Relaxed structures from a DFT study of Ge on As's site in GaAs (F-43m)

They can include metastable forms and reference structures, such as a clean host or a free molecule. Learned potentials proposed many of the starting structures, and made any amorphous part.

A periodic cell (As127Ga128Ge, charge -1), relaxed in HSE06:
256
Lattice="-11.3671 11.3671 11.3671 11.3671 -11.3671 11.3671 11.3671 11.3671 -11.3671" pbc="T T T"
Ga 11.368 8.526 -8.527
Ga 8.526 11.368 -8.527
As 7.11 7.11 -7.105
As 12.788 7.104 -7.104
As 9.949 9.949 -7.105
As 7.104 12.788 -7.104
Ga 11.365 5.683 -5.685
Ga 8.528 8.528 -5.685
As 7.102 4.263 -4.262
As 4.263 7.102 -4.262
As 9.946 7.105 -4.263
As 7.104 9.946 -4.263
Ga 11.365 2.84 -2.843
Ga 17.052 2.844 -2.842
Ga 8.523 5.681 -2.844
Ga 14.207 5.681 -2.845
Ga 5.681 8.523 -2.844
Ga 11.365 8.525 -2.84
Ga 8.525 11.365 -2.84
Ga 5.68 14.207 -2.845
Ga 2.844 17.052 -2.842
As 7.11 1.42 -1.415
As 12.788 1.421 -1.421
As 18.465 1.421 -1.415
As 4.263 4.263 -1.423
As 9.946 4.262 -1.421
As 15.629 4.263 -1.421
As 1.42 7.11 -1.415
As 7.104 7.104 -1.421
As 12.787 7.099 -1.427
As 4.262 9.946 -1.421
As 9.947 9.947 -1.419
As 1.421 12.788 -1.421
As 7.098 12.788 -1.427
As 4.263 15.629 -1.421
As 1.421 18.466 -1.415
Ga 11.368 -0.002 0.001
Ga 17.047 0.002 0.003
Ga 2.839 2.84 -0.008
Ga 8.528 2.84 0.003
Ga 14.207 2.844 0.001
Ga 5.681 5.681 -0.002
Ga 11.365 5.685 0
Ga 2.84 8.528 0.003
Ga 8.525 8.525 0
Ga 14.2 8.523 -0.002
Ga -0.002 11.368 0.001
Ga 5.685 11.365 0
Ga 11.365 11.366 0.016
Ga 2.843 14.208 0.001
Ga 8.523 14.2 -0.002
Ga 0.002 17.048 0.003
As 1.421 -1.42 1.418
As 7.104 -1.421 1.421
As 12.788 -1.424 1.422
As 18.471 -1.42 1.421
As -1.42 1.421 1.418
As 4.261 1.421 1.418
As 9.949 1.42 1.424
As 15.626 1.422 1.424
As 1.421 4.262 1.418
As 7.104 4.262 1.421
As 12.788 4.265 1.422
As -1.421 7.104 1.421
As 4.262 7.105 1.421
As 9.947 7.106 1.422
As 1.42 9.949 1.424
As 7.106 9.947 1.422
As -1.424 12.788 1.422
As 4.265 12.788 1.422
As 1.421 15.627 1.424
As -1.421 18.471 1.421
Ga 5.68 -2.839 2.844
Ga 2.84 0.001 2.84
Ga 8.526 -0.002 2.843
Ga 14.207 -0.002 2.843
Ga 0.001 2.841 2.84
Ga 5.682 2.84 2.84
Ga 11.368 2.844 2.843
Ga 17.049 2.844 2.843
Ga -2.839 5.681 2.844
Ga 2.84 5.683 2.84
Ga 8.525 5.685 2.84
Ga 14.207 5.691 2.844
Ga -0.002 8.526 2.843
Ga 5.685 8.525 2.84
Ga 11.365 8.541 2.84
Ga 2.843 11.368 2.843
Ga 8.541 11.366 2.84
Ga -0.002 14.208 2.843
Ga 5.691 14.207 2.844
Ga 2.844 17.05 2.843
As 7.098 -4.257 4.263
As 4.259 -1.418 4.264
As 9.947 -1.424 4.263
As 15.628 -1.424 4.263
As 1.421 1.421 4.263
As 7.104 1.421 4.263
As 12.788 1.421 4.263
As -1.418 4.26 4.264
As 4.259 4.26 4.262
As 9.947 4.265 4.263
As 15.628 4.265 4.263
As -4.257 7.099 4.263
As 1.421 7.104 4.263
As 7.098 7.098 4.262
As 12.788 7.113 4.263
As -1.424 9.947 4.263
As 4.265 9.947 4.263
As 9.942 9.942 4.276
As 1.421 12.788 4.263
As 7.113 12.788 4.263
As -1.424 15.629 4.263
As 4.265 15.629 4.263
Ga 5.685 -5.683 5.686
Ga 2.84 -2.841 5.686
Ga 8.525 -2.844 5.686
Ga 14.207 -2.85 5.682
Ga 0.001 0.001 5.686
Ga 5.682 0.001 5.686
Ga 11.368 -0.002 5.683
Ga 17.049 -0.002 5.682
Ga -2.841 2.841 5.686
Ga 2.84 2.841 5.686
Ga 8.526 2.844 5.682
Ga 14.207 2.844 5.683
Ga -5.684 5.685 5.686
Ga 0.001 5.683 5.686
Ga 5.68 5.681 5.682
Ga 11.369 5.691 5.682
Ga -2.844 8.525 5.686
Ga 2.843 8.526 5.682
Ga 8.523 8.523 5.675
Ga -0.002 11.368 5.683
Ga 5.691 11.369 5.682
Ga -2.85 14.207 5.682
Ga 2.843 14.208 5.683
As 7.106 -7.106 7.103
As 12.801 -7.101 7.108
As 4.262 -4.263 7.105
As 9.947 -4.265 7.103
As 1.421 -1.42 7.107
As 7.104 -1.42 7.105
As 12.788 -1.424 7.104
As -1.42 1.421 7.107
As 4.261 1.421 7.107
As 9.949 1.422 7.102
As 15.626 1.42 7.102
As -4.263 4.262 7.105
As 1.421 4.262 7.107
As 7.104 4.263 7.104
As 12.788 4.265 7.104
As -1.421 7.105 7.105
As 4.263 7.104 7.104
As 9.945 7.107 7.105
As -4.265 9.947 7.103
As 1.421 9.949 7.102
As 7.106 9.946 7.105
As 12.775 9.942 7.108
As -7.101 12.801 7.108
As -1.424 12.788 7.104
As 4.265 12.788 7.104
As 9.942 12.775 7.108
As 1.42 15.627 7.102
Ga 8.525 -5.683 8.526
Ga 14.2 -5.682 8.527
Ga 5.681 -2.839 8.528
Ga 11.365 -2.844 8.526
Ga 2.839 0.002 8.533
Ga 8.528 0.002 8.523
Ga 14.207 -0.002 8.524
Ga 0.002 2.84 8.533
Ga 5.683 2.844 8.527
Ga 11.368 2.844 8.524
Ga -2.84 5.681 8.528
Ga 2.844 5.684 8.527
Ga 8.527 5.686 8.523
Ga -5.684 8.525 8.526
Ga 0.002 8.528 8.523
Ga 5.686 8.528 8.523
Ga 11.376 8.523 8.527
Ga -2.844 11.365 8.526
Ga 2.843 11.368 8.524
Ga 8.523 11.376 8.527
Ga -5.682 14.2 8.527
As 9.947 -7.106 9.944
As 7.103 -4.262 9.947
As 4.263 -1.421 9.949
As 9.946 -1.42 9.946
As 7.11 1.421 9.94
As -1.422 4.263 9.949
As 4.261 4.261 9.948
As 9.946 4.263 9.946
As -4.262 7.104 9.947
As 1.421 7.11 9.94
As 7.105 7.105 9.946
As -7.106 9.947 9.944
As -1.421 9.946 9.946
As 4.263 9.947 9.946
As 9.945 9.946 9.944
As 1.421 1.421 9.955
Ga 8.525 -8.523 11.365
Ga 5.681 -5.681 11.369
Ga 11.364 -5.683 11.365
Ga 8.523 -2.839 11.37
Ga 5.685 0.009 11.365
Ga 2.843 2.843 11.383
Ga 8.523 2.844 11.367
Ga -5.681 5.681 11.37
Ga 0.008 5.685 11.365
Ga 5.684 5.684 11.367
Ga -8.523 8.525 11.365
Ga -2.84 8.523 11.37
Ga 2.844 8.523 11.367
Ga 8.527 8.528 11.365
Ga -5.684 11.365 11.365
As 7.104 -7.104 12.789
As 4.263 -4.26 12.788
As 1.434 -1.425 12.784
As 7.102 -1.421 12.788
As -1.425 1.434 12.784
As 4.266 1.408 12.784
As -4.261 4.263 12.788
As 1.407 4.266 12.784
As 7.102 4.261 12.789
As -7.104 7.105 12.789
As -1.422 7.102 12.788
As 4.261 7.102 12.789
Ga 5.685 -2.844 14.218
Ga 2.812 0.029 14.238
Ga 8.517 0.002 14.211
Ga 0.029 2.813 14.238
Ga 5.668 2.843 14.208
Ga -2.844 5.685 14.218
Ga 2.843 5.668 14.208
Ga 8.523 5.684 14.207
Ga 0.002 8.518 14.211
Ga 5.683 8.523 14.207
As 4.266 -1.425 15.617
Ge 1.421 1.421 15.63
As 7.096 1.421 15.63
As -1.425 4.266 15.617
As 4.266 4.266 15.643
As 1.421 7.096 15.63
Ga 0.029 0.029 17.022
Ga 2.812 2.812 17.022
Ga 5.685 5.685 17.042
Ga 2.843 -2.826 17.052
Ga 5.668 -0.001 17.052
Ga -2.826 2.843 17.052
Ga -0.002 5.668 17.052
As 4.261 -4.261 18.47
Ga 2.843 -0.001 19.877
Ga -0.002 2.843 19.877
As 1.421 1.421 21.305
Ga 0.002 0.002 22.726

A periodic cell (As127Ga128Ge, charge -1), relaxed in DD-r2SCAN (8.6% exact exchange):
256
Lattice="-11.3151 11.3151 11.3151 11.3151 -11.3151 11.3151 11.3151 11.3151 -11.3151" pbc="T T T"
Ga 11.316 8.487 -8.488
Ga 8.487 11.316 -8.488
As 7.077 7.078 -7.072
As 12.729 7.072 -7.072
As 9.903 9.904 -7.072
As 7.071 12.73 -7.072
Ga 11.312 5.657 -5.658
Ga 8.488 8.489 -5.659
As 7.069 4.244 -4.242
As 4.243 7.07 -4.242
As 9.9 7.072 -4.243
As 7.071 9.9 -4.243
Ga 11.312 2.828 -2.829
Ga 16.974 2.831 -2.828
Ga 8.483 5.655 -2.831
Ga 14.141 5.655 -2.831
Ga 5.655 8.484 -2.831
Ga 11.312 8.486 -2.827
Ga 8.486 11.313 -2.827
Ga 5.654 14.142 -2.831
Ga 2.83 16.975 -2.828
As 7.077 1.414 -1.409
As 12.729 1.414 -1.414
As 18.381 1.415 -1.409
As 4.243 4.244 -1.416
As 9.9 4.243 -1.414
As 15.557 4.244 -1.414
As 1.413 7.078 -1.409
As 7.071 7.071 -1.415
As 12.729 7.066 -1.42
As 4.242 9.9 -1.414
As 9.901 9.902 -1.412
As 1.414 12.73 -1.414
As 7.066 12.729 -1.42
As 4.243 15.558 -1.414
As 1.414 18.381 -1.409
Ga 11.316 -0.002 0.001
Ga 16.969 0.002 0.003
Ga 2.826 2.827 -0.008
Ga 8.488 2.827 0.003
Ga 14.142 2.831 0.001
Ga 5.655 5.655 -0.002
Ga 11.312 5.66 0
Ga 2.826 8.489 0.003
Ga 8.485 8.486 0
Ga 14.135 8.485 -0.001
Ga -0.003 11.316 0.001
Ga 5.659 11.313 0
Ga 11.313 11.314 0.016
Ga 2.83 14.143 0.001
Ga 8.484 14.135 -0.001
Ga 0.001 16.97 0.003
As 1.414 -1.413 1.412
As 7.071 -1.415 1.415
As 12.729 -1.417 1.416
As 18.386 -1.414 1.414
As -1.414 1.415 1.412
As 4.242 1.414 1.412
As 9.903 1.414 1.418
As 15.555 1.415 1.418
As 1.414 4.242 1.412
As 7.072 4.243 1.414
As 12.729 4.246 1.416
As -1.415 7.072 1.415
As 4.242 7.072 1.414
As 9.901 7.074 1.416
As 1.413 9.904 1.418
As 7.073 9.902 1.416
As -1.418 12.73 1.416
As 4.245 12.729 1.416
As 1.415 15.555 1.418
As -1.414 18.387 1.414
Ga 5.654 -2.826 2.831
Ga 2.827 0.001 2.827
Ga 8.487 -0.002 2.83
Ga 14.142 -0.002 2.83
Ga 0 2.828 2.827
Ga 5.656 2.828 2.827
Ga 11.316 2.831 2.83
Ga 16.971 2.831 2.83
Ga -2.827 5.655 2.831
Ga 2.827 5.657 2.827
Ga 8.486 5.66 2.827
Ga 14.141 5.665 2.831
Ga -0.003 8.487 2.83
Ga 5.659 8.486 2.827
Ga 11.313 8.502 2.828
Ga 2.83 11.316 2.83
Ga 8.501 11.314 2.828
Ga -0.002 14.143 2.83
Ga 5.665 14.142 2.831
Ga 2.83 16.972 2.83
As 7.066 -4.237 4.244
As 4.24 -1.411 4.244
As 9.901 -1.417 4.243
As 15.557 -1.417 4.243
As 1.414 1.415 4.243
As 7.071 1.414 4.243
As 12.729 1.414 4.243
As -1.412 4.24 4.244
As 4.24 4.24 4.243
As 9.901 4.246 4.243
As 15.557 4.246 4.243
As -4.238 7.066 4.244
As 1.414 7.072 4.243
As 7.066 7.066 4.243
As 12.729 7.08 4.243
As -1.418 9.902 4.243
As 4.245 9.902 4.243
As 1.414 12.73 4.243
As 7.08 12.73 4.243
As -1.418 15.557 4.243
As 4.245 15.557 4.243
As 9.897 9.898 4.256
Ga 8.484 8.485 5.649
Ga 5.659 -5.657 5.66
Ga 2.827 -2.828 5.66
Ga 8.486 -2.831 5.66
Ga 14.141 -2.836 5.656
Ga 0 0.001 5.66
Ga 5.656 0.001 5.66
Ga 11.316 -0.002 5.657
Ga 16.971 -0.002 5.657
Ga -2.828 2.828 5.66
Ga 2.827 2.828 5.66
Ga 8.487 2.831 5.657
Ga 14.142 2.831 5.657
Ga -5.658 5.66 5.66
Ga 0.001 5.657 5.66
Ga 5.654 5.655 5.656
Ga 11.317 5.665 5.656
Ga -2.831 8.486 5.66
Ga 2.83 8.487 5.657
Ga -0.003 11.316 5.657
Ga 5.665 11.317 5.656
Ga -2.837 14.142 5.656
Ga 2.83 14.143 5.657
As 7.073 -7.073 7.071
As 12.742 -7.069 7.075
As 4.242 -4.243 7.072
As 9.901 -4.245 7.071
As 1.414 -1.413 7.075
As 7.072 -1.414 7.072
As 12.729 -1.417 7.071
As -1.414 1.414 7.075
As 4.242 1.415 7.075
As 9.903 1.415 7.069
As 15.555 1.414 7.069
As -4.244 4.243 7.072
As 1.414 4.242 7.075
As 7.071 4.244 7.072
As 12.729 4.246 7.071
As -1.414 7.072 7.072
As 4.243 7.072 7.072
As 9.9 7.074 7.073
As -4.246 9.902 7.071
As 1.415 9.904 7.069
As 7.074 9.9 7.073
As 12.716 9.898 7.075
As -7.069 12.743 7.075
As -1.418 12.73 7.071
As 4.245 12.73 7.071
As 9.897 12.717 7.075
As 1.413 15.555 7.069
Ga 8.485 -5.657 8.487
Ga 14.135 -5.656 8.488
Ga 5.655 -2.826 8.489
Ga 11.312 -2.831 8.487
Ga 2.826 0.002 8.494
Ga 8.488 0.002 8.484
Ga 14.142 -0.002 8.486
Ga 0.001 2.827 8.494
Ga 5.657 2.831 8.488
Ga 11.316 2.831 8.486
Ga -2.827 5.655 8.489
Ga 2.83 5.658 8.488
Ga 8.488 5.66 8.484
Ga -5.658 8.486 8.487
Ga 0.001 8.489 8.484
Ga 5.659 8.489 8.484
Ga 11.323 8.485 8.488
Ga -2.831 11.313 8.487
Ga 2.83 11.316 8.486
Ga 8.484 11.324 8.488
Ga -5.657 14.135 8.488
As 9.901 -7.073 9.899
As 7.071 -4.242 9.902
As 4.243 -1.415 9.903
As 9.9 -1.414 9.901
As 1.414 1.414 9.909
As 7.077 1.415 9.895
As -1.415 4.244 9.903
As 4.241 4.242 9.903
As 9.901 4.244 9.901
As -4.243 7.071 9.902
As 1.414 7.078 9.895
As 7.072 7.073 9.9
As -7.074 9.902 9.899
As -1.414 9.9 9.901
As 4.243 9.901 9.901
As 9.9 9.9 9.899
Ga 8.486 -8.484 11.313
Ga 5.655 -5.655 11.318
Ga 11.312 -5.657 11.313
Ga 8.483 -2.826 11.318
Ga 5.658 0.009 11.314
Ga 2.83 2.83 11.331
Ga 8.484 2.831 11.315
Ga -5.656 5.655 11.318
Ga 0.008 5.659 11.314
Ga 5.657 5.658 11.315
Ga -8.485 8.486 11.313
Ga -2.827 8.484 11.318
Ga 2.83 8.485 11.315
Ga 8.488 8.489 11.313
Ga -5.658 11.313 11.313
As 7.072 -7.072 12.73
As 4.243 -4.241 12.729
As 1.427 -1.417 12.727
As 7.069 -1.415 12.729
As -1.418 1.427 12.727
As 4.246 1.402 12.727
As -4.241 4.244 12.729
As 1.401 4.246 12.727
As 7.069 4.242 12.731
As -7.072 7.072 12.73
As -1.415 7.07 12.729
As 4.241 7.07 12.731
Ga 8.478 0.002 14.146
Ga 5.641 2.83 14.143
Ga 2.83 5.642 14.143
Ga 8.484 5.658 14.142
Ga 0.001 8.479 14.146
Ga 5.657 8.485 14.142
Ga 5.658 -2.83 14.153
Ga 2.798 0.031 14.175
Ga 0.03 2.798 14.175
Ga -2.831 5.659 14.153
As 4.246 -1.417 15.545
As -1.418 4.246 15.545
Ge 1.414 1.415 15.558
As 7.063 1.414 15.558
As 4.246 4.246 15.571
As 1.414 7.064 15.558
Ga 0.03 0.031 16.942
Ga 2.798 2.798 16.942
Ga 2.83 -2.813 16.974
Ga 5.641 -0.001 16.974
Ga -2.814 2.83 16.974
Ga -0.002 5.642 16.974
Ga 5.658 5.659 16.964
As 4.241 -4.241 18.386
Ga 2.83 -0.001 19.786
Ga -0.002 2.83 19.786
As 1.414 1.415 21.207
Ga 0.001 0.002 22.623

A periodic cell (As127Ga128Ge, charge -1), relaxed in r2SCAN:
256
Lattice="-11.3357 11.3357 11.3357 11.3357 -11.3357 11.3357 11.3357 11.3357 -11.3357" pbc="T T T"
Ga 11.336 8.503 -8.504
Ga 8.502 11.337 -8.504
As 7.09 7.091 -7.085
As 12.752 7.085 -7.085
As 9.921 9.922 -7.085
As 7.084 12.753 -7.085
Ga 11.333 5.667 -5.669
Ga 8.504 8.505 -5.67
As 7.082 4.251 -4.25
As 4.251 7.082 -4.25
As 9.918 7.085 -4.251
As 7.084 9.918 -4.251
Ga 11.333 2.833 -2.835
Ga 17.005 2.836 -2.834
Ga 8.499 5.666 -2.836
Ga 14.167 5.665 -2.836
Ga 5.665 8.499 -2.836
Ga 11.333 8.502 -2.832
Ga 8.501 11.333 -2.832
Ga 5.664 14.168 -2.836
Ga 2.836 17.005 -2.834
As 7.09 1.417 -1.411
As 12.752 1.417 -1.417
As 18.414 1.417 -1.411
As 4.251 4.251 -1.419
As 9.918 4.25 -1.417
As 15.585 4.251 -1.417
As 1.416 7.091 -1.411
As 7.084 7.084 -1.417
As 12.752 7.079 -1.422
As 4.25 9.918 -1.417
As 9.919 9.92 -1.415
As 1.416 12.753 -1.417
As 7.079 12.752 -1.422
As 4.251 15.586 -1.417
As 1.417 18.415 -1.411
Ga 11.336 -0.002 0.001
Ga 17 0.002 0.003
Ga 2.831 2.832 -0.008
Ga 8.504 2.832 0.003
Ga 14.168 2.836 0.001
Ga 5.665 5.665 -0.002
Ga 11.333 5.67 0
Ga 2.831 8.505 0.003
Ga 8.501 8.502 0
Ga 14.16 8.501 -0.001
Ga -0.003 11.337 0.001
Ga 5.669 11.333 0
Ga 11.334 11.334 0.016
Ga 2.835 14.168 0.001
Ga 8.5 14.161 -0.001
Ga 0.001 17.001 0.003
As 1.416 -1.416 1.414
As 7.084 -1.417 1.418
As 12.752 -1.42 1.418
As 18.42 -1.416 1.417
As -1.417 1.417 1.414
As 4.249 1.417 1.414
As 9.921 1.416 1.42
As 15.583 1.418 1.42
As 1.416 4.25 1.414
As 7.084 4.25 1.417
As 12.752 4.254 1.418
As -1.418 7.085 1.418
As 4.25 7.085 1.417
As 9.919 7.087 1.418
As 1.416 9.922 1.42
As 7.086 9.92 1.418
As -1.42 12.753 1.418
As 4.253 12.753 1.418
As 1.417 15.584 1.42
As -1.417 18.42 1.417
Ga 5.664 -2.831 2.836
Ga 2.832 0.001 2.832
Ga 8.502 -0.002 2.835
Ga 14.168 -0.002 2.835
Ga 0.001 2.833 2.832
Ga 5.666 2.833 2.832
Ga 11.336 2.836 2.835
Ga 17.002 2.836 2.835
Ga -2.832 5.665 2.836
Ga 2.832 5.667 2.832
Ga 8.501 5.67 2.832
Ga 14.167 5.676 2.836
Ga -0.003 8.503 2.835
Ga 5.669 8.502 2.832
Ga 11.334 8.518 2.833
Ga 2.835 11.337 2.835
Ga 8.517 11.334 2.833
Ga -0.002 14.169 2.835
Ga 5.675 14.168 2.836
Ga 2.835 17.003 2.835
As 7.079 -4.245 4.251
As 4.247 -1.414 4.252
As 9.919 -1.42 4.251
As 15.585 -1.42 4.251
As 1.416 1.417 4.251
As 7.084 1.417 4.251
As 12.752 1.417 4.251
As -1.415 4.248 4.252
As 4.247 4.248 4.25
As 9.919 4.254 4.251
As 15.585 4.254 4.251
As -4.246 7.079 4.251
As 1.416 7.085 4.251
As 7.079 7.079 4.251
As 12.752 7.094 4.251
As -1.42 9.92 4.251
As 4.253 9.92 4.251
As 9.916 9.916 4.264
As 1.416 12.753 4.251
As 7.093 12.753 4.251
As -1.42 15.586 4.251
As 4.253 15.586 4.251
Ga 5.669 -5.668 5.67
Ga 2.832 -2.833 5.67
Ga 8.501 -2.836 5.67
Ga 14.167 -2.842 5.666
Ga 0.001 0.001 5.67
Ga 5.666 0.001 5.67
Ga 11.336 -0.002 5.667
Ga 17.002 -0.002 5.667
Ga -2.834 2.833 5.67
Ga 2.832 2.833 5.67
Ga 8.502 2.836 5.667
Ga 14.168 2.836 5.667
Ga -5.668 5.67 5.67
Ga 0.001 5.667 5.67
Ga 5.665 5.665 5.666
Ga 11.337 5.676 5.666
Ga -2.836 8.502 5.67
Ga 2.835 8.503 5.667
Ga 8.5 8.5 5.659
Ga -0.002 11.337 5.667
Ga 5.675 11.338 5.666
Ga -2.842 14.168 5.666
Ga 2.835 14.169 5.667
As 7.086 -7.086 7.084
As 12.765 -7.082 7.088
As 4.25 -4.251 7.085
As 9.919 -4.253 7.084
As 1.416 -1.416 7.088
As 7.084 -1.416 7.085
As 12.752 -1.42 7.084
As -1.417 1.417 7.088
As 4.249 1.417 7.088
As 9.921 1.418 7.082
As 15.583 1.416 7.082
As -4.252 4.25 7.085
As 1.416 4.25 7.088
As 7.084 4.251 7.085
As 12.752 4.254 7.084
As -1.417 7.085 7.085
As 4.251 7.085 7.085
As 9.918 7.087 7.085
As -4.254 9.92 7.084
As 1.417 9.922 7.082
As 7.087 9.918 7.085
As 12.739 9.916 7.088
As 9.916 12.739 7.088
As -7.083 12.766 7.088
As -1.42 12.753 7.084
As 4.253 12.753 7.084
As 1.416 15.584 7.082
Ga 8.501 -5.667 8.502
Ga 14.16 -5.666 8.503
Ga 5.665 -2.831 8.504
Ga 11.333 -2.836 8.502
Ga 2.831 0.002 8.51
Ga 8.504 0.002 8.499
Ga 14.168 -0.002 8.501
Ga 0.001 2.832 8.51
Ga 5.667 2.836 8.504
Ga 11.336 2.836 8.501
Ga -2.832 5.665 8.504
Ga 2.836 5.668 8.504
Ga 8.504 5.67 8.5
Ga -5.668 8.502 8.502
Ga 0.001 8.505 8.499
Ga 5.67 8.504 8.5
Ga 11.344 8.5 8.503
Ga -2.836 11.333 8.502
Ga 2.835 11.337 8.501
Ga 8.5 11.345 8.503
Ga -5.667 14.161 8.503
As 9.919 -7.086 9.917
As 7.084 -4.25 9.92
As 4.251 -1.417 9.922
As 9.918 -1.416 9.919
As 1.416 1.417 9.928
As 7.09 1.417 9.913
As 4.249 4.25 9.921
As -1.418 4.251 9.922
As 9.919 4.251 9.919
As -4.251 7.084 9.92
As 1.417 7.091 9.913
As 7.085 7.086 9.918
As -7.087 9.92 9.917
As -1.417 9.918 9.919
As 4.251 9.919 9.919
As 9.918 9.918 9.916
Ga 8.501 -8.499 11.334
Ga 5.665 -5.665 11.338
Ga 11.333 -5.668 11.334
Ga 8.499 -2.831 11.338
Ga 5.669 0.009 11.335
Ga 8.499 2.836 11.336
Ga -5.666 5.665 11.338
Ga 0.008 5.669 11.335
Ga 5.668 5.668 11.336
Ga -8.5 8.502 11.334
Ga -2.832 8.499 11.338
Ga 2.836 8.5 11.336
Ga 8.504 8.504 11.333
Ga -5.668 11.333 11.334
Ga 2.835 2.835 11.352
As 7.084 -7.084 12.753
As 4.251 -4.248 12.753
As 1.43 -1.419 12.75
As 7.082 -1.417 12.753
As -1.42 1.43 12.75
As 4.253 1.404 12.75
As 7.082 4.25 12.754
As -4.249 4.251 12.753
As 1.403 4.254 12.75
As -7.085 7.085 12.753
As -1.418 7.082 12.753
As 4.249 7.083 12.754
Ga 5.669 -2.835 14.179
Ga 2.802 0.031 14.201
Ga 8.493 0.002 14.172
Ga 0.03 2.803 14.201
Ga 5.652 2.835 14.168
Ga -2.836 5.669 14.179
Ga 2.835 5.652 14.168
Ga 8.499 5.668 14.168
Ga 0.001 8.494 14.172
Ga 5.667 8.5 14.168
As 4.253 -1.419 15.574
Ge 1.416 1.417 15.587
As 7.075 1.417 15.587
As -1.42 4.254 15.574
As 4.253 4.254 15.6
As 1.416 7.076 15.587
Ga 2.835 -2.818 17.005
Ga 0.031 0.031 16.973
Ga 5.652 -0.001 17.005
Ga -2.819 2.835 17.005
Ga 2.802 2.803 16.973
Ga -0.002 5.652 17.005
Ga 5.669 5.669 16.995
As 4.249 -4.249 18.42
Ga 2.835 -0.001 19.822
Ga -0.002 2.835 19.822
As 1.416 1.417 21.246
Ga 0.001 0.002 22.664
